Relaxed structures from a DFT study of these cases:
- an As dangling bond (backed by one Al, one Ga and one In) with added Cl near the interface of Al2O3 on As-terminated In0.5Ga0.5As(001)
- an As dangling bond (backed by one Al, one Ga and one In) near the interface of Al2O3 on As-terminated In0.5Ga0.5As(001)

They can include metastable forms and reference structures, such as a clean host or a free molecule. Learned potentials proposed many of the starting structures, and made any amorphous part.

A periodic cell (Al58As56ClGa24H3In24O81), relaxed in r2SCAN:
247
Lattice="11.849 0 0 0 11.7451 0 -0.5169 -0.4714 31.2563" pbc="T T T"
Cl 5.576 6.252 0.134
As 0.998 0.827 0.248
As 7.947 2.079 0.215
As 4.041 4.54 0.192
As 8.197 7.856 0.253
As 10.684 4.898 0.407
As 0.72 6.548 0.502
As 9.702 9.786 0.643
As 3.477 9.415 0.658
In 11.807 2.817 1.583
In 5.79 8.801 1.607
Ga 2.68 11.514 1.634
Ga 8.57 0.045 1.749
In 5.758 2.928 1.718
Ga 9.033 6.023 1.844
Ga 2.633 5.735 1.946
In 11.748 8.653 1.912
As 4.132 1.319 3.059
As 10.105 1.434 3.127
As 7.411 4.471 3.097
As 4.184 7.238 3.218
As 7.309 10.22 3.232
As 1.427 4.137 3.337
As 1.425 10.182 3.341
As 10.171 7.326 3.525
Ga 8.699 2.876 4.583
In 5.687 -0.067 4.676
Ga 2.869 2.746 4.71
In 5.729 5.749 4.696
Ga 2.803 8.66 4.717
In 11.6 11.657 4.691
In 11.731 5.677 4.807
Ga 8.685 8.78 4.789
As 7.345 1.397 6.097
As 1.44 1.318 6.154
As 4.192 4.232 6.182
As 10.033 4.255 6.178
As 1.457 7.21 6.208
As 7.306 7.252 6.172
As 4.149 10.164 6.169
As 10.059 10.213 6.228
Ga 8.684 -0.058 7.622
In 11.688 2.8 7.618
Ga 2.811 5.721 7.624
Ga 8.683 5.775 7.62
Ga 2.78 11.603 7.645
In 5.78 2.794 7.669
In 5.739 8.716 7.67
In 11.673 8.684 7.651
As 4.159 1.321 9.117
As 10.075 1.353 9.089
As 1.423 4.287 9.086
As 7.342 4.313 9.118
As 4.148 7.191 9.089
As 10.048 7.222 9.107
As 1.426 10.147 9.123
As 7.349 10.205 9.104
Ga 2.789 2.817 10.545
Ga 8.733 2.838 10.537
In 5.764 -0.119 10.625
In 11.664 -0.118 10.568
In 5.712 5.749 10.601
In 11.633 5.719 10.56
Ga 2.781 8.631 10.558
Ga 8.7 8.726 10.575
As 1.395 1.396 12.005
As 7.379 1.421 12.033
As 1.373 7.181 12.017
As 7.314 7.242 12.025
As 4.189 10.059 12.006
As 4.131 4.25 12.073
As 10.085 4.222 12.064
As 10.087 10.176 12.06
Ga 2.797 -0.15 13.312
Ga 8.665 5.724 13.417
Ga 8.768 -0.009 13.493
Ga 2.678 5.681 13.493
In -0.181 8.662 13.523
In -0.16 2.799 13.615
In 5.803 2.85 13.57
In 5.758 8.65 13.615
As 4.144 1.251 14.793
As 1.435 10.257 14.829
As 4.011 7.121 14.945
As 9.977 7.149 14.886
As 7.422 10.282 14.901
As 1.395 4.257 15.15
As 7.326 4.429 15.065
As 10.134 1.347 15.154
Ga 8.791 8.79 16.326
Ga 2.853 8.863 16.286
In 5.629 -0.197 16.376
Ga 2.788 2.528 16.41
Ga 8.704 2.934 16.471
In 11.531 5.789 16.494
In -0.086 -0.229 16.625
In 5.521 5.722 16.585
As 0.761 7.976 17.513
As 6.589 7.974 17.511
H 8.426 0.328 17.73
As 2.128 0.588 17.786
As 7.321 1.368 17.763
As 4.567 3.511 17.757
As 10.65 9.468 17.941
As 4.678 9.604 17.873
As 9.987 4.503 18.24
H 1.089 7.689 18.965
Al 3.004 3.945 19.432
O 9.599 -0.251 19.735
O 1.402 4.656 19.741
O 6.875 5.884 19.815
Al -0.171 3.739 19.854
Al 6.917 7.834 19.904
O -0.007 1.952 19.96
Al 8.63 5.698 19.965
Al 1.572 1.053 20.079
Al 7.463 1.739 20.19
O 6.939 9.604 20.186
O 4.512 0.35 20.31
O 8.772 7.472 20.391
Al 10.399 1.04 20.493
O 9.134 2.326 20.515
Al 8.327 10.661 20.514
O 3.817 5.154 20.554
Al 5.617 10.811 20.604
O 2.74 2.496 20.652
O 6.096 2.792 20.701
Al 4.497 1.962 20.756
O 7.119 0.159 20.94
Al 5.472 5.735 20.868
Al 2.126 5.833 21.032
O 5.452 7.503 21.078
O 1.143 -0.126 21.276
O 2.631 7.51 21.397
O 11.14 3.86 21.579
O 8.735 4.948 21.595
O 0.382 6.383 21.587
Al 9.847 8.233 21.648
O -0.305 8.886 21.831
O 9.129 9.857 21.872
Al 9.334 3.315 22.01
Al 4.141 8.306 22.002
O 4.731 10.024 22.001
O 10.498 0.723 22.272
O 6.236 5.121 22.398
Al 1.079 7.845 22.378
Al 0.656 10.393 22.362
O 4.412 2.645 22.492
Al 6.177 3.321 22.456
O 1.981 4.753 22.491
O 7.793 2.538 22.635
Al 0.18 4.982 22.617
Al 2.706 3.185 22.727
Al 7.921 5.889 22.913
O 9.288 7.15 22.977
O 1.937 9.386 23.024
Al 9.74 10.833 23.21
Al 11.408 1.828 23.33
O 1.235 2.403 23.293
Al 4.795 10.959 23.565
O 5.892 0.728 23.734
O 10.1 2.987 23.667
O 4.103 7.698 23.706
O 11.415 10.711 23.812
O 8.472 0.002 23.998
Al 7.474 1.461 24.001
O 3.535 0.492 24.102
O 1.229 7.288 24.077
O 7.093 7.048 24.218
O 6.114 3.135 24.305
O 11.439 5.16 24.302
Al 4.633 1.922 24.419
O 8.31 4.839 24.373
O 6.136 9.986 24.356
O 9.064 9.419 24.523
O 3.217 3.277 24.598
Al 8.817 7.697 24.616
Al 2.582 8.547 24.554
Al 5.396 7.164 24.774
O 3.769 9.945 24.837
Al 9.956 4.284 24.894
Al 7.717 10.426 24.948
O -0.038 1.377 25.007
Al 6.682 4.607 25.104
Al 1.521 2.369 25.196
O 5.117 5.458 25.257
Al 0.811 6.068 25.306
Al -0.129 -0.312 25.393
Al 3.021 -0.324 25.658
O 7.903 1.643 25.791
Al 3.598 4.594 25.783
O 2.471 5.876 25.916
O 9.582 6.931 25.943
O 1.356 10.715 25.939
Al 5.322 9.821 25.977
O 4.94 1.946 26.246
O 0.961 3.66 26.221
O 2.456 1.276 26.261
O 5.332 8.063 26.31
O 2.243 8.411 26.316
O 9.856 3.436 26.439
O 10.318 0.007 26.474
Al 9.532 1.641 26.587
O 7.112 10.229 26.584
Al 6.557 2.303 26.747
O 6.831 4.067 26.749
O 0.3 6.684 26.892
O 4.417 11.08 26.866
Al 10.586 7.517 27.24
O 11.153 9.216 27.256
Al 1.145 9.522 27.343
O 3.483 3.819 27.415
Al 3.5 2.002 27.516
Al 2.145 6.947 27.463
Al 1.101 3.628 27.959
Al 5.205 7.578 28.046
Al 10.624 10.786 27.979
O 3.836 6.477 28.215
Al 7.696 9.977 28.246
Al 9.691 3.68 28.289
O 8.437 8.428 28.332
O 9.381 1.902 28.359
O 6.898 1.962 28.404
Al 6.753 4.815 28.35
O 6.598 6.553 28.429
O 0.456 11.096 28.388
O 1.849 2.099 28.592
Al 4.749 11.172 28.633
O 11.353 4.066 28.681
O 1.683 5.258 28.695
O 1.778 8.405 28.661
O 9.049 11.081 28.708
O 8.46 4.873 28.776
O 10.352 6.717 28.831
O 4.695 9.115 28.781
O 4.445 1.288 28.882
Al 3.618 4.84 28.939
O 6.545 11.12 29.009
O 5.393 4.015 29.141
Al 8.453 6.84 29.104
Al 8.005 0.769 29.193
O 2.965 10.999 29.16
Al 1.558 0.435 29.332
Al -0.088 5.689 29.364
Al 3.056 9.244 29.587
Al 5.668 2.297 29.673
H 9.634 9.545 30.482

A periodic cell (Al58As56ClGa24H3In24O81, charge -1, net moment 1 μB), relaxed in r2SCAN:
247
Lattice="11.849 0 0 0 11.7451 0 -0.5169 -0.4714 31.2563" pbc="T T T"
As 0.902 0.624 0.28
As 7.962 1.989 0.313
As 8.188 7.724 0.284
As 10.686 4.804 0.42
As 0.744 6.425 0.475
As 4.255 10.286 0.604
As 9.674 9.678 0.657
In 0 2.723 1.56
In 5.641 3.071 1.554
Ga 2.773 5.422 1.663
In 5.974 8.635 1.681
Ga 2.694 -0.009 1.772
Ga 8.564 -0.009 1.763
In 11.772 8.549 1.849
Ga 9.072 5.926 1.884
As 4.163 7.134 3.014
As 4.22 1.43 3.136
As 10.14 1.363 3.121
As 7.421 4.392 3.053
As 1.513 10.086 3.235
As 1.471 4.1 3.295
As 7.372 10.17 3.296
As 10.211 7.292 3.527
Ga 8.731 2.822 4.551
In 5.785 5.767 4.591
Ga 2.881 8.591 4.629
In 11.692 11.597 4.617
Ga 2.901 2.777 4.728
In 5.715 11.654 4.665
In -0.064 5.63 4.758
Ga 8.758 8.764 4.814
As 1.483 1.283 6.122
As 7.378 1.37 6.086
As 10.065 4.225 6.139
As 4.245 4.287 6.147
As 7.34 7.228 6.144
As 4.176 10.116 6.126
As 1.514 7.18 6.154
As 10.152 10.201 6.217
Ga 8.741 -0.074 7.592
In 5.812 2.804 7.62
In 11.716 2.763 7.572
Ga 2.857 5.724 7.604
Ga 8.716 5.744 7.582
In -0.106 8.654 7.62
In 5.776 8.694 7.638
Ga 2.812 11.57 7.608
As 1.456 4.264 9.038
As 4.191 1.315 9.067
As 10.11 1.341 9.074
As 7.374 4.3 9.096
As 4.183 7.189 9.08
As 10.087 7.203 9.063
As 1.466 10.129 9.109
As 7.391 10.189 9.065
In -0.152 -0.134 10.547
Ga 2.816 2.803 10.507
Ga 8.761 2.825 10.514
In 11.666 5.694 10.515
Ga 2.817 8.624 10.547
Ga 8.737 8.709 10.536
In 5.801 -0.12 10.573
In 5.744 5.737 10.58
As 1.421 1.393 11.982
As 7.401 1.413 12.007
As 4.154 4.236 12.045
As 10.113 4.216 12.035
As 1.396 7.162 11.98
As 7.348 7.235 11.999
As 4.226 10.07 11.974
As 10.108 10.165 12.034
Ga 2.827 -0.15 13.287
Ga 8.694 5.712 13.394
Ga 8.786 -0.016 13.47
In 5.825 2.841 13.549
Ga 2.696 5.668 13.465
In -0.163 8.639 13.485
In -0.142 2.796 13.595
In 5.79 8.659 13.578
As 4.166 1.249 14.778
As 1.444 10.248 14.777
As 4.028 7.138 14.89
As 9.995 7.14 14.868
As 7.442 10.285 14.889
As 7.345 4.431 15.041
As 10.134 1.353 15.136
As 1.408 4.254 15.131
Ga 2.871 8.874 16.24
Ga 8.801 8.781 16.309
In 5.646 -0.193 16.369
Ga 2.809 2.526 16.4
Ga 8.703 2.94 16.476
In 5.524 5.745 16.535
In 11.543 5.784 16.487
In -0.082 -0.238 16.573
As 0.779 7.982 17.481
As 6.599 7.977 17.506
As 2.117 0.562 17.738
As 4.572 3.575 17.712
H 8.421 0.352 17.768
As 7.31 1.389 17.787
As 4.675 9.603 17.843
As 10.663 9.469 17.909
As 9.987 4.525 18.255
H 1.113 7.707 18.933
Al 3.015 3.963 19.411
O 9.617 -0.237 19.748
O 1.405 4.675 19.749
O 6.875 5.905 19.833
O -0.015 1.973 19.937
Al -0.165 3.758 19.869
Al 6.91 7.853 19.91
Al 1.566 1.064 20.027
Al 8.63 5.721 19.991
Al 7.434 1.76 20.23
O 6.939 9.627 20.191
O 4.527 0.345 20.357
O 8.769 7.499 20.402
Al 10.4 1.067 20.506
O 9.113 2.34 20.541
O 2.759 2.463 20.457
Al 8.339 10.679 20.518
O 3.811 5.173 20.55
O 6.041 2.778 20.745
Al 5.643 10.831 20.671
Al 4.436 1.952 20.822
Al 5.462 5.756 20.876
O 7.139 0.172 20.976
Al 2.123 5.851 21.028
O 5.437 7.527 21.078
O 1.135 -0.091 21.261
O 2.62 7.534 21.385
O 11.143 3.863 21.599
O 8.734 4.969 21.622
O 0.366 6.407 21.577
Al 9.842 8.258 21.663
O -0.31 8.92 21.808
O 9.124 9.885 21.888
Al 9.318 3.327 22.037
Al 4.124 8.327 22.013
O 4.738 10.036 22.038
O 10.514 0.763 22.286
O 6.216 5.134 22.405
Al 1.069 7.882 22.354
Al 0.645 10.43 22.355
O 4.324 2.714 22.517
Al 6.131 3.337 22.487
O 1.975 4.828 22.526
Al 0.16 5.017 22.625
O 7.767 2.575 22.663
Al 7.902 5.905 22.94
Al 2.724 3.343 22.99
O 9.288 7.174 22.991
O 1.937 9.423 23.005
Al 9.721 10.868 23.233
Al 11.419 1.871 23.353
O 1.238 2.503 23.38
Al 4.772 10.992 23.597
O 5.858 0.779 23.736
O 10.085 3.006 23.694
O 4.075 7.707 23.709
O 11.399 10.711 23.818
O 8.464 0.063 24.024
Al 7.437 1.51 24.048
O 1.173 7.358 24.062
O 3.52 0.519 24.153
O 7.074 7.099 24.171
O 6.088 3.145 24.331
O 11.398 5.192 24.305
O 8.277 4.86 24.416
O 6.128 10.06 24.384
Al 4.616 1.94 24.519
O 9.04 9.47 24.523
Al 8.781 7.747 24.611
Al 2.553 8.577 24.565
O 3.246 3.334 24.739
Al 5.385 7.171 24.758
Al 9.934 4.294 24.925
O 3.75 9.957 24.852
O -0.033 1.347 25
Al 7.709 10.485 24.981
Al 6.66 4.59 25.165
Al 1.475 2.364 25.291
O 5.121 5.479 25.291
Al 0.743 6.146 25.28
Al -0.151 -0.33 25.416
Al 3.004 -0.32 25.699
O 7.839 1.638 25.867
O 2.371 5.847 25.851
Al 3.607 4.674 25.972
O 9.516 6.989 25.956
Al 5.323 9.839 26
O 1.339 10.712 25.972
O 2.447 1.274 26.305
O 4.922 1.967 26.327
O 0.89 3.621 26.303
O 5.369 8.086 26.27
O 2.216 8.405 26.33
O 10.297 0.029 26.499
O 9.821 3.441 26.465
Al 9.484 1.65 26.639
O 7.113 10.251 26.609
O 6.793 4.056 26.809
Al 6.523 2.295 26.879
O 0.24 6.723 26.869
O 4.416 11.099 26.876
Al 10.541 7.554 27.243
O 11.13 9.238 27.267
Al 2.121 6.904 27.44
Al 1.141 9.523 27.399
Al 3.437 2.004 27.601
O 3.397 3.813 27.558
O 3.876 6.353 27.886
Al 1.142 3.648 28.023
Al 5.185 7.535 27.979
Al 10.588 10.797 28.007
Al 9.697 3.693 28.335
Al 7.67 10.001 28.278
O 9.323 1.928 28.397
Al 6.748 4.825 28.403
O 6.61 6.569 28.411
O 8.426 8.461 28.377
O 0.418 11.075 28.426
O 1.776 2.038 28.623
O 6.824 2.039 28.562
O 11.359 4.089 28.716
O 1.644 5.372 28.671
O 1.789 8.371 28.699
O 4.704 9.085 28.709
O 9.016 11.111 28.742
Al 4.713 11.176 28.652
O 8.464 4.896 28.791
O 10.327 6.747 28.833
O 4.407 1.276 28.927
O 6.51 11.14 29.025
Al 3.631 4.951 29.143
Al 8.428 6.847 29.088
O 2.923 10.926 29.127
Al 7.94 0.79 29.272
O 5.403 4.141 29.286
Al -0.09 5.739 29.332
Al 1.53 0.388 29.381
Al 3.123 9.137 29.61
Al 5.51 2.385 29.806
H 9.547 9.417 30.476
Cl 3.799 6.765 30.64
As 3.099 3.36 31.226

A periodic cell (Al58As56ClGa24H3In24O81, charge -1, net moment 1 μB), relaxed in r2SCAN:
247
Lattice="11.849 0 0 0 11.7451 0 -0.5169 -0.4714 31.2563" pbc="T T T"
As 3.55 3.648 0.141
As 7.912 1.977 0.281
As 8.136 7.689 0.251
As 1.943 1.701 0.367
As 10.63 4.778 0.395
As 0.725 6.385 0.488
As 9.647 9.631 0.644
As 3.609 9.644 0.685
In 5.838 8.655 1.559
In 11.717 2.82 1.744
In 5.691 2.932 1.667
Ga 8.524 11.678 1.698
Ga 2.679 5.398 1.8
In 11.799 8.56 1.826
Ga 2.976 11.679 1.786
Ga 9.02 5.921 1.856
As 10.098 1.265 3.13
As 7.406 4.386 3.085
As 4.178 7.061 3.051
As 7.312 10.106 3.237
As 1.458 10.199 3.21
As 4.323 1.339 3.292
As 1.415 4.091 3.439
As 10.205 7.278 3.488
Ga 8.735 2.814 4.557
Ga 2.852 8.605 4.559
In 5.747 5.713 4.656
In 11.661 11.569 4.7
Ga 2.886 2.709 4.794
Ga 8.715 8.714 4.775
In 5.8 11.554 4.789
In 11.728 5.67 4.852
As 7.418 1.352 6.139
As 1.457 1.249 6.193
As 4.224 4.23 6.206
As 10.041 4.204 6.187
As 1.512 7.215 6.165
As 7.326 7.194 6.164
As 4.147 10.066 6.155
As 10.087 10.153 6.232
Ga 8.741 -0.103 7.648
In 11.707 2.761 7.621
Ga 2.836 5.719 7.619
Ga 8.697 5.727 7.624
In 11.716 8.645 7.644
In 5.812 2.76 7.666
In 5.762 8.66 7.662
Ga 2.813 11.536 7.652
As 4.185 1.284 9.115
As 10.112 1.321 9.119
As 1.445 4.266 9.076
As 7.362 4.276 9.138
As 4.17 7.164 9.112
As 10.074 7.187 9.1
As 1.449 10.104 9.145
As 7.371 10.163 9.102
Ga 2.815 2.796 10.536
In -0.151 -0.151 10.589
In 5.794 -0.148 10.618
Ga 8.754 2.805 10.552
In 5.731 5.714 10.614
In 11.653 5.687 10.554
Ga 2.804 8.601 10.578
Ga 8.73 8.696 10.571
As 1.423 1.381 12.014
As 7.395 1.392 12.046
As 1.387 7.149 12.028
As 7.335 7.22 12.028
As 4.212 10.044 12.017
As 4.143 4.225 12.088
As 10.105 4.201 12.074
As 10.103 10.152 12.072
Ga 2.82 -0.164 13.322
Ga 8.682 5.706 13.422
Ga 8.794 -0.025 13.501
Ga 2.692 5.66 13.506
In -0.161 8.641 13.525
In -0.141 2.78 13.622
In 5.821 2.831 13.574
In 5.78 8.632 13.616
As 4.161 1.24 14.808
As 1.447 10.245 14.833
As 9.991 7.136 14.893
As 7.442 10.268 14.908
As 4.023 7.114 14.952
As 7.336 4.418 15.07
As 10.145 1.338 15.169
As 1.407 4.24 15.167
Ga 8.808 8.779 16.333
Ga 2.867 8.858 16.291
In 5.652 -0.206 16.378
Ga 2.799 2.512 16.425
Ga 8.718 2.937 16.477
In 11.542 5.781 16.503
In -0.074 -0.239 16.629
In 5.534 5.718 16.587
As 0.773 7.971 17.521
As 6.6 7.973 17.517
H 8.434 0.338 17.752
As 2.132 0.577 17.801
As 7.328 1.376 17.77
As 4.571 3.516 17.771
As 4.69 9.606 17.88
As 10.662 9.46 17.95
As 9.978 4.525 18.257
H 1.1 7.681 18.973
Al 2.999 3.97 19.431
O 9.605 -0.235 19.743
O 1.395 4.681 19.733
O 6.876 5.907 19.827
Al -0.178 3.762 19.855
Al 6.915 7.858 19.909
O -0.011 1.976 19.958
Al 8.63 5.726 19.983
Al 1.573 1.082 20.083
Al 7.458 1.762 20.196
O 6.94 9.63 20.187
O 4.516 0.385 20.311
O 8.766 7.502 20.403
Al 10.401 1.059 20.499
O 9.13 2.341 20.529
O 3.807 5.187 20.549
Al 8.326 10.687 20.521
O 2.735 2.523 20.632
Al 5.615 10.839 20.595
O 6.097 2.819 20.706
Al 4.491 1.999 20.753
O 7.117 0.183 20.942
Al 5.466 5.763 20.871
Al 2.112 5.868 21.015
O 5.44 7.532 21.069
O 1.14 -0.086 21.29
O 2.616 7.549 21.373
O 11.132 3.883 21.58
O 8.735 4.978 21.615
O 0.362 6.423 21.557
Al 9.838 8.27 21.656
O -0.318 8.937 21.82
O 9.118 9.894 21.888
Al 9.325 3.338 22.018
Al 4.127 8.34 21.984
O 4.721 10.054 21.988
O 10.508 0.737 22.277
Al 1.062 7.889 22.346
O 6.229 5.15 22.398
Al 0.641 10.437 22.373
O 4.401 2.695 22.483
Al 6.17 3.352 22.461
O 1.962 4.804 22.482
O 7.787 2.572 22.649
Al 0.158 5.029 22.601
Al 2.707 3.251 22.752
Al 7.915 5.92 22.932
O 9.3 7.183 22.986
O 1.929 9.423 23.007
Al 9.732 10.87 23.232
Al 11.411 1.857 23.328
O 1.231 2.459 23.286
Al 4.778 11 23.549
O 5.876 0.77 23.728
O 10.09 3.002 23.672
O 4.088 7.722 23.684
O 11.412 10.731 23.843
O 8.472 0.067 24.017
Al 7.446 1.515 24.034
O 1.183 7.335 24.04
O 3.522 0.522 24.086
O 7.092 7.111 24.172
O 6.112 3.155 24.308
O 11.388 5.201 24.277
O 6.127 10.043 24.337
Al 4.617 1.956 24.432
O 8.291 4.872 24.406
Al 2.566 8.566 24.53
O 9.051 9.479 24.515
O 3.223 3.33 24.6
Al 8.802 7.756 24.607
Al 5.399 7.191 24.737
O 3.743 9.973 24.819
Al 9.941 4.287 24.903
Al 7.703 10.483 24.945
O -0.023 1.393 24.988
Al 6.669 4.604 25.144
Al 1.511 2.414 25.182
O 5.125 5.491 25.238
Al 0.759 6.112 25.263
Al -0.141 -0.275 25.425
Al 3.01 -0.291 25.653
O 7.85 1.655 25.849
Al 3.592 4.661 25.802
O 2.416 5.902 25.816
O 9.543 7.02 25.959
Al 5.318 9.855 25.952
O 1.335 10.791 26.051
O 2.467 1.325 26.216
O 0.923 3.707 26.184
O 4.925 1.985 26.254
O 5.363 8.107 26.253
O 2.199 8.452 26.285
O 10.323 0.063 26.518
O 9.83 3.451 26.454
Al 9.482 1.669 26.636
O 7.106 10.261 26.575
Al 6.519 2.312 26.835
O 6.782 4.074 26.791
O 4.421 11.118 26.829
O 0.27 6.733 26.853
Al 10.571 7.569 27.246
O 11.152 9.272 27.302
O 3.445 3.869 27.426
Al 2.134 6.96 27.39
Al 1.147 9.535 27.38
Al 3.47 2.058 27.497
Al 1.11 3.689 27.918
O 3.848 6.471 27.91
Al 5.196 7.586 27.972
Al 10.586 10.833 28.03
Al 7.661 10.01 28.248
Al 9.68 3.71 28.329
O 9.315 1.944 28.393
Al 6.711 4.816 28.4
O 6.576 6.562 28.398
O 8.393 8.46 28.363
O 6.811 2.04 28.517
O 1.788 2.111 28.488
O 1.676 5.337 28.638
O 0.36 11.152 28.591
Al 4.715 11.203 28.597
O 11.356 4.112 28.658
O 1.793 8.394 28.659
O 4.685 9.114 28.726
O 8.999 11.122 28.729
O 8.437 4.902 28.776
O 10.339 6.749 28.824
O 4.382 1.299 28.857
Al 3.623 4.989 28.958
O 6.498 11.156 28.983
Al 8.414 6.845 29.08
O 2.919 10.976 29.059
Al 7.918 0.8 29.248
O 5.325 4.094 29.226
Al 1.597 0.486 29.285
Al -0.073 5.736 29.335
Al 3.079 9.235 29.582
Al 5.502 2.358 29.778
H 9.516 9.395 30.461
Cl 3.928 6.212 30.781

A periodic cell (Al58As56ClGa24H3In24O81), relaxed in r2SCAN:
247
Lattice="11.849 0 0 0 11.7451 0 -0.5169 -0.4714 31.2563" pbc="T T T"
As 3.621 3.676 0.147
As 8.162 7.747 0.24
As 4.555 10.675 0.181
As 7.912 1.978 0.278
As 2.036 1.768 0.377
As 10.657 4.812 0.396
As 0.738 6.403 0.41
As 9.657 9.683 0.601
In 5.858 8.771 1.452
In 5.739 2.93 1.71
In 11.793 2.873 1.724
Ga 8.507 11.714 1.706
Ga 3.081 0.019 1.77
Ga 2.687 5.461 1.755
In 11.788 8.552 1.779
Ga 9.064 5.972 1.851
As 4.191 7.189 2.928
As 1.571 10.198 3.04
As 10.149 1.305 3.064
As 7.448 4.444 3.058
As 7.329 10.137 3.224
As 4.366 1.392 3.34
As 1.475 4.155 3.421
As 10.24 7.322 3.485
Ga 8.784 2.856 4.52
Ga 2.898 8.664 4.521
In 5.787 5.835 4.566
In 11.769 11.605 4.575
Ga 2.939 2.787 4.795
In -0.064 5.723 4.835
Ga 8.767 8.79 4.756
In 5.861 11.6 4.799
As 1.498 1.291 6.134
As 7.48 1.415 6.11
As 10.088 4.244 6.139
As 4.287 4.339 6.144
As 1.563 7.283 6.127
As 7.367 7.261 6.119
As 4.184 10.106 6.12
As 10.184 10.225 6.157
Ga 8.819 -0.051 7.598
In -0.11 2.786 7.586
In 5.853 2.837 7.615
Ga 2.885 5.782 7.588
Ga 8.725 5.766 7.578
In -0.091 8.702 7.615
In 5.796 8.697 7.643
Ga 2.84 11.577 7.615
As 4.225 1.336 9.046
As 1.484 4.308 9.016
As 10.111 7.226 9.043
As 7.424 10.214 9.039
As 10.155 1.361 9.095
As 7.4 4.325 9.102
As 4.209 7.207 9.091
As 1.487 10.154 9.116
Ga 2.844 2.831 10.491
Ga 8.786 2.845 10.524
In -0.162 5.721 10.512
Ga 8.759 8.73 10.527
In -0.116 -0.114 10.576
In 5.833 -0.102 10.564
In 5.765 5.751 10.597
Ga 2.838 8.646 10.555
As 1.457 1.426 11.982
As 7.421 1.429 12.008
As 4.172 4.249 12.047
As 10.138 4.24 12.034
As 1.415 7.184 11.983
As 7.373 7.26 11.994
As 4.253 10.093 11.97
As 10.128 10.178 12.034
Ga 2.854 -0.127 13.289
Ga 8.712 5.734 13.398
Ga 8.805 -0.003 13.474
Ga 2.712 5.684 13.47
In -0.144 8.657 13.498
In -0.121 2.816 13.599
In 5.84 2.852 13.557
In 5.81 8.674 13.582
As 4.181 1.265 14.791
As 1.468 10.272 14.78
As 4.05 7.147 14.893
As 10.014 7.155 14.877
As 7.46 10.297 14.893
As 7.358 4.447 15.04
As 10.155 1.368 15.135
As 1.425 4.272 15.139
Ga 2.886 8.882 16.242
Ga 8.819 8.796 16.32
In 5.661 -0.186 16.374
Ga 2.818 2.542 16.41
Ga 8.72 2.957 16.473
In 11.554 5.794 16.503
In -0.061 -0.221 16.583
In 5.539 5.751 16.551
As 0.798 7.994 17.483
As 6.617 7.983 17.514
As 4.573 3.579 17.738
H 8.435 0.368 17.76
As 2.132 0.587 17.762
As 7.324 1.402 17.774
As 4.692 9.61 17.847
As 10.684 9.484 17.917
As 9.989 4.526 18.26
H 1.143 7.73 18.935
Al 3.007 3.963 19.434
O 9.596 -0.25 19.736
O 1.395 4.67 19.764
O 6.868 5.898 19.847
Al -0.172 3.745 19.875
Al 6.906 7.843 19.922
O -0.02 1.956 19.958
Al 8.624 5.713 20.007
Al 1.568 1.059 20.06
Al 7.429 1.754 20.214
O 6.926 9.615 20.205
O 4.511 0.346 20.345
O 8.766 7.489 20.413
Al 10.387 1.044 20.501
O 9.108 2.323 20.547
O 2.747 2.48 20.534
Al 8.323 10.669 20.523
O 3.803 5.165 20.58
O 6.05 2.785 20.744
Al 5.621 10.822 20.655
Al 4.45 1.952 20.813
Al 5.458 5.749 20.895
O 7.12 0.168 20.959
Al 2.107 5.842 21.051
O 5.428 7.518 21.09
O 1.15 -0.104 21.287
O 2.605 7.522 21.415
O 11.125 3.862 21.597
O 8.727 4.963 21.643
O 0.353 6.399 21.608
Al 9.842 8.249 21.669
O -0.311 8.914 21.824
O 9.12 9.874 21.884
Al 9.313 3.317 22.033
Al 4.114 8.316 22.019
O 4.708 10.029 22.027
O 10.508 0.711 22.278
O 6.216 5.134 22.429
Al 1.054 7.869 22.389
Al 0.646 10.418 22.376
O 4.343 2.684 22.522
Al 6.132 3.337 22.493
O 1.956 4.802 22.536
Al 0.143 4.999 22.638
O 7.762 2.58 22.676
Al 2.702 3.285 22.905
Al 7.912 5.901 22.97
O 9.302 7.165 23.005
O 1.931 9.405 23.039
Al 9.719 10.855 23.232
Al 11.411 1.813 23.345
O 1.221 2.456 23.34
Al 4.741 10.976 23.586
O 5.838 0.755 23.714
O 10.086 2.963 23.682
O 4.08 7.699 23.723
O 11.398 10.687 23.841
O 8.443 0.056 23.998
Al 7.414 1.492 24.032
O 1.149 7.356 24.11
O 3.494 0.485 24.158
O 7.102 7.103 24.2
O 6.077 3.123 24.348
O 11.365 5.179 24.317
O 6.093 10.037 24.37
Al 4.593 1.91 24.482
O 8.281 4.853 24.462
O 9.031 9.488 24.506
Al 8.817 7.765 24.621
Al 2.561 8.544 24.579
O 3.22 3.296 24.689
Al 5.407 7.168 24.758
Al 9.934 4.23 24.917
O 3.728 9.945 24.876
Al 7.679 10.479 24.945
O -0.028 1.308 24.993
Al 1.475 2.339 25.241
Al 6.655 4.559 25.194
O 5.122 5.47 25.273
Al 0.688 6.135 25.314
Al -0.169 -0.359 25.444
Al 2.986 -0.346 25.734
O 2.337 5.809 25.848
O 7.807 1.61 25.852
Al 3.594 4.643 25.884
O 9.62 7.135 25.985
Al 5.299 9.83 25.997
O 1.301 10.713 26.096
O 0.863 3.609 26.236
O 2.42 1.255 26.286
O 4.897 1.867 26.297
O 5.375 8.075 26.28
O 2.279 8.373 26.364
O 10.259 0.002 26.493
O 9.801 3.396 26.462
Al 9.435 1.613 26.641
O 7.089 10.24 26.579
O 6.734 4.011 26.848
Al 6.481 2.243 26.855
O 0.24 6.716 26.947
O 4.369 11.018 26.959
Al 10.563 7.681 27.345
Al 2.128 6.844 27.424
O 3.507 3.779 27.466
Al 1.34 9.481 27.483
Al 3.44 1.965 27.552
O 11.295 9.355 27.552
O 3.868 6.323 27.864
Al 1.04 3.613 27.952
Al 5.15 7.511 27.967
Al 10.547 10.923 28.101
Al 7.672 9.944 28.221
Al 9.634 3.669 28.32
O 8.458 8.408 28.297
O 9.18 1.93 28.382
O 6.554 6.529 28.446
O 6.673 1.907 28.537
O 1.8 2.115 28.545
Al 6.671 4.772 28.455
O 1.681 5.229 28.643
O 11.301 4.099 28.667
O 1.764 8.119 28.749
O 4.563 9.018 28.716
O 2.256 10.644 28.74
Al 4.739 11.021 28.749
O 8.925 11.092 28.714
O 8.408 4.872 28.798
O 10.313 6.743 28.861
O -0.179 0.053 28.971
O 4.249 1.102 28.961
Al 3.602 4.893 28.988
O 6.504 11.022 29.03
Al 8.416 6.808 29.064
Al 7.856 0.728 29.24
Al -0.067 5.751 29.236
Al 1.419 0.509 29.285
O 5.317 4.025 29.334
Al 2.962 9.106 29.606
Al 5.406 2.232 29.81
H 9.514 9.43 30.415
Cl 3.826 6.379 30.712
